Relaxed structures from a DFT study of these cases:
- HfI4 adsorbed on a full inhibitor layer of 3-hexyne (bound by hexyne → C6H9* + ½ H2; 2.7 per nm²) on bare Cu(111)
- the reaction HfI4 → HfI3* + I* at a full inhibitor layer of 3-hexyne (bound by hexyne → C6H9* + ½ H2; 2.7 per nm²) on bare Cu(111)
- HfI4 adsorbed on a full inhibitor layer of 3-hexyne (bound by hexyne → C6H9* + ½ H2; 2.7 per nm²), less one molecule per cell, on bare Cu(111)
- the reaction HfI4 → HfI3* + I* at a full inhibitor layer of 3-hexyne (bound by hexyne → C6H9* + ½ H2; 2.7 per nm²), less one molecule per cell, on bare Cu(111)

They can include metastable forms and reference structures, such as a clean host or a free molecule. Learned potentials proposed many of the starting structures, and made any amorphous part.

A slab (C24Cu108H36HfI4), relaxed in r2SCAN+rVV10 with the first 54 atoms held:
173
Lattice="13.0813 0 0 -6.5407 11.3288 0 0 0 30" pbc="T T F"
Cu 2.907 0 6
Cu 7.267 0 6
Cu 11.628 0 6
Cu 0.727 1.259 6
Cu 5.087 1.259 6
Cu 9.448 1.259 6
Cu -1.454 2.518 6
Cu 2.907 2.518 6
Cu 7.267 2.518 6
Cu 0.727 3.776 6
Cu 5.087 3.776 6
Cu 9.448 3.776 6
Cu -1.454 5.035 6
Cu 2.907 5.035 6
Cu 7.267 5.035 6
Cu -3.634 6.294 6
Cu 0.727 6.294 6
Cu 5.087 6.294 6
Cu -1.454 7.553 6
Cu 2.907 7.553 6
Cu 7.267 7.553 6
Cu -3.634 8.811 6
Cu 0.727 8.811 6
Cu 5.087 8.811 6
Cu -5.814 10.07 6
Cu -1.453 10.07 6
Cu 2.907 10.07 6
Cu 1.454 0 8.056
Cu 5.814 0 8.056
Cu 10.174 0 8.056
Cu -0.727 1.259 8.056
Cu 3.634 1.259 8.056
Cu 7.994 1.259 8.056
Cu 1.454 2.518 8.056
Cu 5.814 2.518 8.056
Cu 10.174 2.518 8.056
Cu -0.727 3.776 8.056
Cu 3.634 3.776 8.056
Cu 7.994 3.776 8.056
Cu -2.907 5.035 8.056
Cu 1.454 5.035 8.056
Cu 5.814 5.035 8.056
Cu -0.727 6.294 8.056
Cu 3.634 6.294 8.056
Cu 7.994 6.294 8.056
Cu -2.907 7.553 8.056
Cu 1.454 7.553 8.056
Cu 5.814 7.553 8.056
Cu -5.087 8.811 8.056
Cu -0.727 8.811 8.056
Cu 3.634 8.811 8.056
Cu -2.907 10.07 8.056
Cu 1.454 10.07 8.056
Cu 5.814 10.07 8.056
Cu 8.721 0.01 10.107
Cu 2.133 1.235 10.097
Cu 10.893 1.232 10.11
Cu 6.529 1.27 10.094
Cu -0.009 2.513 10.095
Cu 4.361 2.502 10.077
Cu 8.729 2.492 10.114
Cu -2.17 3.765 10.119
Cu 2.165 3.752 10.066
Cu 6.544 3.795 10.11
Cu -0.007 5.022 10.13
Cu 4.325 5.031 10.112
Cu 8.706 5.041 10.09
Cu -2.153 6.285 10.143
Cu 2.158 6.279 10.071
Cu 6.526 6.293 10.091
Cu -0.008 7.527 10.148
Cu 4.364 7.531 10.105
Cu -4.351 7.556 10.104
Cu -2.152 8.804 10.08
Cu 2.144 8.811 10.083
Cu 6.529 8.77 10.13
Cu -4.342 10.038 10.086
Cu 4.378 10.042 10.146
Cu -0.013 10.084 10.098
Cu -2.172 11.324 10.11
Cu 6.521 11.297 10.082
Cu 2.853 7.564 12.04
Cu 2.872 0.017 12.082
Cu 7.278 0.06 12.111
Cu -1.449 2.528 12.122
Cu 2.906 2.47 12.068
Cu 7.266 2.562 12.119
Cu 0.762 3.666 12.143
Cu 5.058 3.754 12.086
Cu 9.42 3.809 12.083
Cu 2.825 5.011 12.138
Cu -3.589 6.259 12.112
Cu -5.763 10.013 12.062
Cu 2.869 10.044 12.079
Cu 0.673 1.188 12.166
Cu 5.08 1.304 12.162
Cu 9.448 1.255 12.238
Cu 7.239 5.085 12.196
Cu 4.984 6.189 12.18
Cu 0.748 6.347 12.217
Cu 7.398 7.535 12.184
Cu 5.062 8.747 12.246
Cu -3.53 8.794 12.164
Cu 0.666 8.872 12.179
Cu -1.47 10.195 12.185
Cu 5.103 11.19 12.219
Cu -1.442 4.997 12.268
Cu -1.433 7.502 12.255
C 10.985 1.197 13.744
C 12.326 1.247 13.695
C 1.442 4.951 13.697
C 6.545 6.462 13.685
C 5.5 7.337 13.731
C -2.121 8.879 13.706
C -0.753 8.975 13.71
C 0.111 4.851 13.79
C 9.74 1.291 14.347
H -4.79 9.795 14.3
C -1.125 4.683 14.374
H 1.658 7.739 14.363
H 3.73 8.276 14.403
C 4.817 8.326 14.402
H 9.548 3.436 14.489
H -1.428 3.649 14.508
H 0.834 10.043 14.616
H 9.273 0.359 14.661
H 3.079 4.025 14.693
H 7.721 4.964 14.7
I 5.663 1.214 14.754
H 0.928 1.951 14.81
H -3.601 10.994 14.831
C 2.36 4.824 14.909
C 0.147 9.209 14.896
H 0.598 0.261 14.99
C 0.109 1.237 14.951
H 2.962 5.739 14.96
C 7.016 5.762 14.952
H -1.528 6.695 15.021
C -2.94 8.929 14.973
C -4.009 10.001 15.042
C 9.274 2.537 15.05
H -3.406 7.951 15.133
H 8.191 2.53 15.169
H -2.898 5.59 15.18
C 1.056 8.028 15.242
H 5.33 4.452 15.252
C -1.812 5.675 15.262
H 6.514 9.261 15.334
C 5.431 9.218 15.436
H 5.029 10.23 15.368
H 7.591 6.51 15.518
H 0.483 7.155 15.547
C 5.891 5.203 15.812
H -2.252 9.039 15.837
H -4.461 10.025 16.036
H 9.72 2.605 16.05
H 5.199 5.99 16.12
H 1.747 8.27 16.055
H 1.082 3.648 16.213
C 1.682 4.558 16.246
C -0.608 1.501 16.269
H -1.008 2.516 16.316
H -1.541 5.488 16.309
H 11.643 0.81 16.426
H 5.195 8.843 16.44
H 1.031 5.38 16.547
H 6.291 4.727 16.709
Hf -0.402 10.322 16.767
H 2.439 4.428 17.022
H 0.092 1.381 17.099
I 1.978 11.248 17.671
I 4.045 0.289 18.034
I -0.676 8.084 18.32

A slab (C24Cu108H36HfI4), relaxed in r2SCAN+rVV10 with the first 54 atoms held:
173
Lattice="13.0813 0 0 -6.5407 11.3288 0 0 0 30" pbc="T T F"
Cu 2.907 0 6
Cu 7.267 0 6
Cu 11.628 0 6
Cu 0.727 1.259 6
Cu 5.087 1.259 6
Cu 9.448 1.259 6
Cu -1.454 2.518 6
Cu 2.907 2.518 6
Cu 7.267 2.518 6
Cu 0.727 3.776 6
Cu 5.087 3.776 6
Cu 9.448 3.776 6
Cu -1.454 5.035 6
Cu 2.907 5.035 6
Cu 7.267 5.035 6
Cu -3.634 6.294 6
Cu 0.727 6.294 6
Cu 5.087 6.294 6
Cu -1.454 7.553 6
Cu 2.907 7.553 6
Cu 7.267 7.553 6
Cu -3.634 8.811 6
Cu 0.727 8.811 6
Cu 5.087 8.811 6
Cu -5.814 10.07 6
Cu -1.453 10.07 6
Cu 2.907 10.07 6
Cu 1.454 0 8.056
Cu 5.814 0 8.056
Cu 10.174 0 8.056
Cu -0.727 1.259 8.056
Cu 3.634 1.259 8.056
Cu 7.994 1.259 8.056
Cu 1.454 2.518 8.056
Cu 5.814 2.518 8.056
Cu 10.174 2.518 8.056
Cu -0.727 3.776 8.056
Cu 3.634 3.776 8.056
Cu 7.994 3.776 8.056
Cu -2.907 5.035 8.056
Cu 1.454 5.035 8.056
Cu 5.814 5.035 8.056
Cu -0.727 6.294 8.056
Cu 3.634 6.294 8.056
Cu 7.994 6.294 8.056
Cu -2.907 7.553 8.056
Cu 1.454 7.553 8.056
Cu 5.814 7.553 8.056
Cu -5.087 8.811 8.056
Cu -0.727 8.811 8.056
Cu 3.634 8.811 8.056
Cu -2.907 10.07 8.056
Cu 1.454 10.07 8.056
Cu 5.814 10.07 8.056
Cu 4.365 0.004 10.102
Cu 8.73 0.009 10.103
Cu 2.138 1.236 10.098
Cu 10.898 1.233 10.116
Cu 6.527 1.265 10.093
Cu -0.005 2.515 10.102
Cu 4.36 2.504 10.074
Cu 8.737 2.49 10.114
Cu -2.164 3.766 10.124
Cu 2.166 3.754 10.071
Cu 6.548 3.789 10.101
Cu -0.004 5.024 10.137
Cu 4.324 5.032 10.107
Cu 8.71 5.04 10.089
Cu -2.152 6.285 10.149
Cu 2.157 6.284 10.075
Cu 6.527 6.298 10.089
Cu 4.362 7.531 10.101
Cu -4.359 7.554 10.124
Cu -2.157 8.801 10.079
Cu 2.144 8.813 10.082
Cu 6.527 8.769 10.139
Cu -4.341 10.039 10.088
Cu 4.382 10.042 10.149
Cu -0.01 10.081 10.084
Cu 6.524 11.298 10.08
Cu -0.013 7.528 10.153
Cu 2.853 7.574 12.042
Cu 2.87 0.01 12.091
Cu 7.295 0.052 12.09
Cu -1.443 2.529 12.134
Cu 2.906 2.468 12.07
Cu 7.273 2.551 12.107
Cu 5.056 3.752 12.072
Cu 9.427 3.808 12.085
Cu 2.834 5.019 12.143
Cu -3.594 6.262 12.118
Cu -5.757 10.013 12.07
Cu 2.883 10.04 12.083
Cu -1.462 10.207 12.135
Cu 0.682 1.187 12.164
Cu 5.092 1.307 12.168
Cu 0.77 3.675 12.157
Cu 7.252 5.076 12.169
Cu 5 6.188 12.153
Cu 0.75 6.356 12.224
Cu 7.363 7.534 12.218
Cu -3.535 8.803 12.18
Cu 0.665 8.87 12.177
Cu 5.113 11.194 12.214
Cu 9.457 1.247 12.252
Cu -1.438 5.001 12.278
Cu -1.44 7.505 12.276
Cu 5.065 8.735 12.251
C 12.35 1.24 13.704
C 1.453 4.99 13.709
C 6.471 6.282 13.701
C -2.123 8.929 13.683
C -0.75 9.038 13.682
C 11.012 1.226 13.77
C 0.123 4.866 13.799
C 5.658 7.348 13.769
C 4.847 8.302 14.348
C 9.759 1.284 14.36
C -1.114 4.71 14.387
H 1.708 8.011 14.407
H 3.797 8.025 14.436
H 9.484 3.427 14.469
H -1.428 3.68 14.532
H -4.927 8.975 14.464
H 0.704 10.255 14.624
H 9.33 0.341 14.698
H 3.133 4.163 14.741
H 6.51 4.421 14.746
I 5.342 1.407 14.788
H 0.9 2.067 14.797
H 0.764 0.351 14.943
C 0.164 1.268 14.941
C 2.364 4.923 14.932
C 6.815 5.456 14.936
C 0.087 9.372 14.897
C 9.23 2.523 15.033
H 7.908 5.419 15.012
H 2.908 5.874 14.976
H -1.506 6.734 15.012
C -2.848 9.174 14.988
H 6.272 9.78 15.021
H 8.144 2.476 15.126
H -4.21 7.498 15.104
H -2.925 10.267 15.103
H -2.867 5.625 15.222
C -4.226 8.584 15.208
C -1.78 5.716 15.278
C 1.077 8.266 15.277
C 5.288 9.392 15.278
H 4.576 10.217 15.259
H 0.564 7.355 15.581
H -2.206 8.769 15.801
H 9.648 2.617 16.044
H 1.731 8.571 16.098
H 1.119 3.711 16.238
C 6.208 5.948 16.242
H 5.118 5.987 16.18
H -4.59 8.843 16.205
C -0.546 1.441 16.277
H -1.044 2.411 16.342
C 1.677 4.648 16.262
H -1.485 5.545 16.321
H 5.328 9.012 16.307
H 11.782 0.669 16.441
H 0.984 5.446 16.532
H 6.57 6.945 16.497
Hf -0.791 10.402 16.714
H 0.181 1.383 17.089
H 2.423 4.568 17.055
H 6.475 5.271 17.056
I 7.969 0.232 17.753
I 3.427 0.137 17.851
I -0.843 8.17 18.308

A slab (C24Cu108H36), relaxed in r2SCAN+rVV10 with the first 54 atoms held:
168
Lattice="13.0813 0 0 -6.5407 11.3288 0 0 0 25" pbc="T T F"
Cu 2.907 0 6
Cu 7.267 0 6
Cu 11.628 0 6
Cu 0.727 1.259 6
Cu 5.087 1.259 6
Cu 9.448 1.259 6
Cu -1.454 2.518 6
Cu 2.907 2.518 6
Cu 7.267 2.518 6
Cu 0.727 3.776 6
Cu 5.087 3.776 6
Cu 9.448 3.776 6
Cu -1.454 5.035 6
Cu 2.907 5.035 6
Cu 7.267 5.035 6
Cu -3.634 6.294 6
Cu 0.727 6.294 6
Cu 5.087 6.294 6
Cu -1.454 7.553 6
Cu 2.907 7.553 6
Cu 7.267 7.553 6
Cu -3.634 8.811 6
Cu 0.727 8.811 6
Cu 5.087 8.811 6
Cu -5.814 10.07 6
Cu -1.453 10.07 6
Cu 2.907 10.07 6
Cu 1.454 0 8.056
Cu 5.814 0 8.056
Cu 10.174 0 8.056
Cu -0.727 1.259 8.056
Cu 3.634 1.259 8.056
Cu 7.994 1.259 8.056
Cu 1.454 2.518 8.056
Cu 5.814 2.518 8.056
Cu 10.174 2.518 8.056
Cu -0.727 3.776 8.056
Cu 3.634 3.776 8.056
Cu 7.994 3.776 8.056
Cu -2.907 5.035 8.056
Cu 1.454 5.035 8.056
Cu 5.814 5.035 8.056
Cu -0.727 6.294 8.056
Cu 3.634 6.294 8.056
Cu 7.994 6.294 8.056
Cu -2.907 7.553 8.056
Cu 1.454 7.553 8.056
Cu 5.814 7.553 8.056
Cu -5.087 8.811 8.056
Cu -0.727 8.811 8.056
Cu 3.634 8.811 8.056
Cu -2.907 10.07 8.056
Cu 1.454 10.07 8.056
Cu 5.814 10.07 8.056
Cu 4.358 0.002 10.082
Cu 8.728 0 10.1
Cu 2.134 1.239 10.102
Cu 10.891 1.231 10.116
Cu 6.531 1.262 10.075
Cu -0.011 2.512 10.1
Cu 4.35 2.516 10.058
Cu 8.734 2.49 10.114
Cu -2.166 3.768 10.124
Cu 2.162 3.751 10.073
Cu 6.545 3.791 10.099
Cu -0.01 5.025 10.132
Cu 4.327 5.026 10.114
Cu 8.706 5.038 10.087
Cu -2.158 6.283 10.141
Cu 2.158 6.282 10.073
Cu 6.533 6.299 10.091
Cu 4.367 7.527 10.097
Cu -4.353 7.559 10.131
Cu -2.155 8.802 10.089
Cu 2.145 8.81 10.09
Cu 6.531 8.77 10.135
Cu -4.337 10.044 10.096
Cu 4.382 10.038 10.146
Cu -0.008 10.068 10.099
Cu 6.524 11.297 10.08
Cu -0.004 7.547 10.187
Cu 2.869 7.56 12.042
Cu 2.872 0.033 12.11
Cu 7.276 0.08 12.082
Cu 5.086 1.31 12.115
Cu -1.46 2.53 12.135
Cu 2.919 2.469 12.087
Cu 7.253 2.543 12.112
Cu 0.758 3.668 12.147
Cu 5.056 3.729 12.097
Cu 9.417 3.803 12.083
Cu 2.833 5.009 12.141
Cu -3.603 6.256 12.117
Cu -5.754 10.02 12.071
Cu 2.892 10.036 12.088
Cu -1.494 10.225 12.126
Cu 0.672 1.191 12.167
Cu 9.443 1.242 12.25
Cu 7.247 5.063 12.168
Cu 5.002 6.175 12.153
Cu 0.755 6.343 12.213
Cu 7.368 7.538 12.222
Cu 5.076 8.729 12.242
Cu -3.55 8.81 12.202
Cu 5.113 11.192 12.208
Cu -1.45 5.011 12.284
Cu -1.453 7.51 12.253
Cu 0.732 8.893 12.261
C -0.795 8.967 13.646
C 12.321 1.268 13.702
C 1.444 4.963 13.698
C 6.498 6.259 13.693
C 5.697 7.339 13.731
C -2.157 8.983 13.695
C 10.982 1.183 13.753
C 0.11 4.822 13.774
C 9.723 1.142 14.343
C 4.898 8.306 14.322
C 0.394 9.283 14.321
C -1.127 4.734 14.388
H 3.852 8.023 14.442
H -1.519 3.728 14.507
H 9.357 0.152 14.62
H 9.375 3.254 14.633
H -4.844 8.837 14.564
H 0.519 10.341 14.556
H 0.817 2.163 14.814
H 2.973 3.951 14.781
H 6.471 4.448 14.813
H 1.153 7.328 14.819
C 0.115 1.333 14.95
C 2.347 4.84 14.923
H 3.049 5.683 14.908
H 6.349 9.779 14.923
H 0.746 0.438 14.963
H 7.931 5.376 14.994
C 6.84 5.47 14.953
C -2.794 9.307 15.045
H -2.954 10.393 15.045
H 8.016 2.226 15.079
C 9.106 2.297 15.089
H -1.377 6.768 15.065
C 1.111 8.334 15.239
C 5.378 9.395 15.234
H 4.673 10.227 15.236
H -2.781 5.726 15.317
C -1.69 5.758 15.329
C -4.108 8.609 15.341
H -3.99 7.525 15.361
H 2.131 8.671 15.432
H -2.066 9.099 15.839
H 9.442 2.305 16.135
H 5.218 6.144 16.229
H 0.596 8.273 16.208
C -0.624 1.486 16.273
H -1.184 2.423 16.307
H 0.928 3.939 16.302
C 1.63 4.773 16.266
C 6.306 6.053 16.254
H -4.51 8.933 16.305
H 5.469 9.025 16.264
H 11.751 0.671 16.439
H -1.36 5.552 16.356
H 6.723 7.044 16.438
H 1.069 5.688 16.463
H 0.087 1.49 17.102
H 2.356 4.64 17.072
H 6.574 5.409 17.094

A slab (C24Cu108H36HfI4), relaxed in r2SCAN+rVV10 with the first 54 atoms held:
173
Lattice="13.0813 0 0 -6.5407 11.3288 0 0 0 30" pbc="T T F"
Cu 2.907 0 6
Cu 7.267 0 6
Cu 11.628 0 6
Cu 0.727 1.259 6
Cu 5.087 1.259 6
Cu 9.448 1.259 6
Cu -1.454 2.518 6
Cu 2.907 2.518 6
Cu 7.267 2.518 6
Cu 0.727 3.776 6
Cu 5.087 3.776 6
Cu 9.448 3.776 6
Cu -1.454 5.035 6
Cu 2.907 5.035 6
Cu 7.267 5.035 6
Cu -3.634 6.294 6
Cu 0.727 6.294 6
Cu 5.087 6.294 6
Cu -1.454 7.553 6
Cu 2.907 7.553 6
Cu 7.267 7.553 6
Cu -3.634 8.811 6
Cu 0.727 8.811 6
Cu 5.087 8.811 6
Cu -5.814 10.07 6
Cu -1.453 10.07 6
Cu 2.907 10.07 6
Cu 1.454 0 8.056
Cu 5.814 0 8.056
Cu 10.174 0 8.056
Cu -0.727 1.259 8.056
Cu 3.634 1.259 8.056
Cu 7.994 1.259 8.056
Cu 1.454 2.518 8.056
Cu 5.814 2.518 8.056
Cu 10.174 2.518 8.056
Cu -0.727 3.776 8.056
Cu 3.634 3.776 8.056
Cu 7.994 3.776 8.056
Cu -2.907 5.035 8.056
Cu 1.454 5.035 8.056
Cu 5.814 5.035 8.056
Cu -0.727 6.294 8.056
Cu 3.634 6.294 8.056
Cu 7.994 6.294 8.056
Cu -2.907 7.553 8.056
Cu 1.454 7.553 8.056
Cu 5.814 7.553 8.056
Cu -5.087 8.811 8.056
Cu -0.727 8.811 8.056
Cu 3.634 8.811 8.056
Cu -2.907 10.07 8.056
Cu 1.454 10.07 8.056
Cu 5.814 10.07 8.056
Cu 8.732 0.007 10.096
Cu 2.141 1.236 10.096
Cu 10.892 1.234 10.116
Cu 6.535 1.272 10.085
Cu -0.009 2.516 10.093
Cu 4.358 2.52 10.061
Cu 8.722 2.489 10.136
Cu -2.17 3.766 10.116
Cu 2.166 3.755 10.074
Cu 6.539 3.79 10.127
Cu -0.007 5.025 10.128
Cu 4.331 5.019 10.145
Cu 8.705 5.038 10.09
Cu -2.154 6.286 10.146
Cu 2.161 6.286 10.066
Cu 6.522 6.294 10.094
Cu -0.009 7.532 10.147
Cu 4.365 7.533 10.107
Cu -4.35 7.554 10.11
Cu -2.153 8.803 10.084
Cu 2.144 8.813 10.088
Cu 6.532 8.77 10.122
Cu -4.34 10.034 10.082
Cu 4.383 10.045 10.144
Cu -0.013 10.079 10.087
Cu -2.173 11.324 10.105
Cu 6.525 11.299 10.079
Cu 2.859 7.571 12.049
Cu 2.871 0.005 12.084
Cu 7.296 0.043 12.077
Cu 5.071 1.276 12.091
Cu -1.454 2.531 12.121
Cu 2.89 2.47 12.063
Cu 5.045 3.771 12.148
Cu 9.417 3.805 12.086
Cu 2.806 5.027 12.144
Cu -3.589 6.264 12.116
Cu -5.752 10.023 12.058
Cu 2.886 10.039 12.083
Cu 0.677 1.198 12.159
Cu 7.275 2.542 12.156
Cu 0.752 3.679 12.152
Cu 7.252 5.101 12.187
Cu 4.972 6.212 12.2
Cu 0.746 6.358 12.196
Cu 7.405 7.555 12.188
Cu -3.522 8.804 12.185
Cu 5.085 8.753 12.236
Cu 0.674 8.875 12.188
Cu -1.452 10.197 12.183
Cu 5.115 11.195 12.217
Cu 9.453 1.239 12.268
Cu -1.453 5.006 12.257
Cu -1.434 7.518 12.265
C 11.013 1.154 13.75
C -0.733 1.303 13.695
C 1.389 5.007 13.704
C 6.57 6.375 13.676
C 5.638 7.37 13.696
C -2.099 8.906 13.726
C -0.728 9.017 13.729
C 0.063 4.832 13.786
H -4.282 10.542 14.348
C 9.773 1.144 14.375
I 5.389 2.346 14.413
C -1.183 4.691 14.36
C 5.12 8.453 14.382
H -1.529 3.668 14.47
H 1.988 8.144 14.505
H 4.046 8.492 14.547
H 9.389 0.161 14.644
H 9.462 3.258 14.7
H 3.052 4.174 14.747
H 0.866 2.197 14.781
H 7.435 4.745 14.792
H 0.723 10.167 14.781
C 0.145 1.388 14.938
C 2.3 4.95 14.924
H 2.87 5.887 14.948
H 6.995 9.343 14.914
H 0.752 0.482 14.975
C 7.038 5.747 14.983
H -3.694 8.214 14.991
C -2.927 8.996 14.988
C 0.133 9.229 14.952
H -2.938 5.664 15.125
H -1.516 6.704 15.058
H 0.635 7.131 15.052
H -2.839 11.159 15.146
C 9.233 2.299 15.173
C 1.132 8.087 15.191
C -3.579 10.358 15.169
H 8.15 2.23 15.269
C -1.853 5.689 15.257
H 7.896 6.349 15.316
C 5.962 9.319 15.267
H 5.575 10.337 15.294
H 5.111 5.13 15.74
H -2.273 8.789 15.855
C 5.985 5.686 16.082
H -4.121 10.413 16.117
H 9.66 2.298 16.184
H 1.597 8.052 16.202
C -0.581 1.576 16.265
H -1.076 2.547 16.319
H 1.091 3.753 16.276
C 1.615 4.708 16.262
H -1.636 5.455 16.306
H 5.959 8.942 16.298
H 11.741 0.808 16.425
H 5.656 6.681 16.383
H 0.887 5.486 16.499
H 6.385 5.176 16.961
H 0.133 1.52 17.09
H 2.359 4.694 17.062
Hf 0.147 9.635 17.064
I 2.682 10.43 17.666
I 5.164 0.361 17.863
I -0.605 7.526 18.558

A slab (C24Cu108H36HfI4), relaxed in r2SCAN+rVV10 with the first 54 atoms held:
173
Lattice="13.0813 0 0 -6.5407 11.3288 0 0 0 30" pbc="T T F"
Cu 2.907 0 6
Cu 7.267 0 6
Cu 11.628 0 6
Cu 0.727 1.259 6
Cu 5.087 1.259 6
Cu 9.448 1.259 6
Cu -1.454 2.518 6
Cu 2.907 2.518 6
Cu 7.267 2.518 6
Cu 0.727 3.776 6
Cu 5.087 3.776 6
Cu 9.448 3.776 6
Cu -1.454 5.035 6
Cu 2.907 5.035 6
Cu 7.267 5.035 6
Cu -3.634 6.294 6
Cu 0.727 6.294 6
Cu 5.087 6.294 6
Cu -1.454 7.553 6
Cu 2.907 7.553 6
Cu 7.267 7.553 6
Cu -3.634 8.811 6
Cu 0.727 8.811 6
Cu 5.087 8.811 6
Cu -5.814 10.07 6
Cu -1.453 10.07 6
Cu 2.907 10.07 6
Cu 1.454 0 8.056
Cu 5.814 0 8.056
Cu 10.174 0 8.056
Cu -0.727 1.259 8.056
Cu 3.634 1.259 8.056
Cu 7.994 1.259 8.056
Cu 1.454 2.518 8.056
Cu 5.814 2.518 8.056
Cu 10.174 2.518 8.056
Cu -0.727 3.776 8.056
Cu 3.634 3.776 8.056
Cu 7.994 3.776 8.056
Cu -2.907 5.035 8.056
Cu 1.454 5.035 8.056
Cu 5.814 5.035 8.056
Cu -0.727 6.294 8.056
Cu 3.634 6.294 8.056
Cu 7.994 6.294 8.056
Cu -2.907 7.553 8.056
Cu 1.454 7.553 8.056
Cu 5.814 7.553 8.056
Cu -5.087 8.811 8.056
Cu -0.727 8.811 8.056
Cu 3.634 8.811 8.056
Cu -2.907 10.07 8.056
Cu 1.454 10.07 8.056
Cu 5.814 10.07 8.056
Cu 8.731 0.005 10.096
Cu 2.139 1.233 10.094
Cu 10.89 1.232 10.116
Cu 6.534 1.271 10.084
Cu -0.01 2.514 10.092
Cu 4.357 2.518 10.063
Cu 8.72 2.485 10.135
Cu -2.171 3.764 10.115
Cu 2.164 3.754 10.074
Cu 6.537 3.789 10.126
Cu -0.009 5.024 10.128
Cu 4.33 5.017 10.146
Cu 8.703 5.036 10.089
Cu -2.155 6.284 10.144
Cu 2.161 6.284 10.066
Cu 6.521 6.292 10.095
Cu -0.01 7.53 10.147
Cu 4.364 7.53 10.107
Cu -4.351 7.553 10.109
Cu -2.153 8.801 10.083
Cu 2.143 8.81 10.087
Cu 6.531 8.768 10.123
Cu -4.34 10.032 10.082
Cu 4.383 10.042 10.143
Cu -0.013 10.077 10.086
Cu -2.173 11.323 10.105
Cu 6.524 11.298 10.078
Cu 2.859 7.57 12.05
Cu 2.872 0.004 12.082
Cu 7.295 0.042 12.077
Cu 5.069 1.276 12.095
Cu -1.455 2.527 12.12
Cu 2.885 2.469 12.059
Cu 5.042 3.768 12.15
Cu 9.417 3.801 12.083
Cu 2.805 5.024 12.146
Cu -3.591 6.262 12.114
Cu -5.751 10.021 12.058
Cu 2.884 10.036 12.081
Cu 0.676 1.194 12.158
Cu 7.274 2.542 12.153
Cu 0.75 3.676 12.152
Cu 7.25 5.1 12.189
Cu 4.971 6.21 12.201
Cu 0.748 6.354 12.199
Cu 7.405 7.553 12.188
Cu -3.521 8.803 12.186
Cu 5.084 8.751 12.238
Cu 0.673 8.872 12.185
Cu -1.452 10.197 12.183
Cu 5.115 11.192 12.213
Cu 9.454 1.237 12.271
Cu -1.456 5.004 12.256
Cu -1.435 7.514 12.265
C -0.73 1.3 13.695
C 1.382 5.002 13.703
C 6.567 6.378 13.675
C 5.628 7.367 13.7
C -2.095 8.906 13.725
C -0.724 9.014 13.725
C 11.017 1.153 13.751
C 0.054 4.823 13.778
C 9.775 1.13 14.373
I 5.405 2.353 14.417
C -1.193 4.687 14.355
C 5.112 8.45 14.386
H -4.294 10.521 14.353
H -1.543 3.665 14.464
H 1.99 8.122 14.51
H 4.037 8.497 14.545
H 9.402 0.141 14.639
H 9.434 3.238 14.702
H 0.869 2.2 14.778
H 3.035 4.171 14.764
H 7.448 4.757 14.792
H 0.741 10.153 14.775
C 0.149 1.39 14.937
C 2.283 4.951 14.93
C 0.141 9.221 14.947
H 6.999 9.294 14.947
H 0.758 0.485 14.975
C 7.048 5.758 14.982
H 2.856 5.886 14.951
H 0.624 7.12 15.04
H -3.678 8.203 14.997
C -2.918 8.992 14.989
H -1.518 6.701 15.058
H -2.852 11.156 15.138
C 9.227 2.276 15.179
H -2.936 5.656 15.152
C 1.129 8.07 15.189
C -3.583 10.348 15.171
H 8.146 2.187 15.289
C -1.849 5.685 15.262
H 7.905 6.365 15.306
C 5.958 9.308 15.276
H 5.602 10.337 15.275
H 5.123 5.144 15.751
H -2.26 8.793 15.855
C 6.002 5.695 16.088
H -4.119 10.401 16.122
H 9.667 2.283 16.184
H 1.584 8.024 16.204
C -0.577 1.578 16.263
H -1.085 2.543 16.311
H 1.079 3.756 16.287
C 1.586 4.721 16.264
H -1.613 5.451 16.308
H 5.919 8.949 16.313
H 11.755 0.801 16.429
H 5.68 6.689 16.398
H 0.841 5.488 16.477
H 6.407 5.18 16.962
H 0.138 1.536 17.088
H 2.317 4.735 17.076
Hf 0.153 9.627 17.059
I 2.694 10.407 17.649
I 5.172 0.357 17.853
I -0.611 7.524 18.558
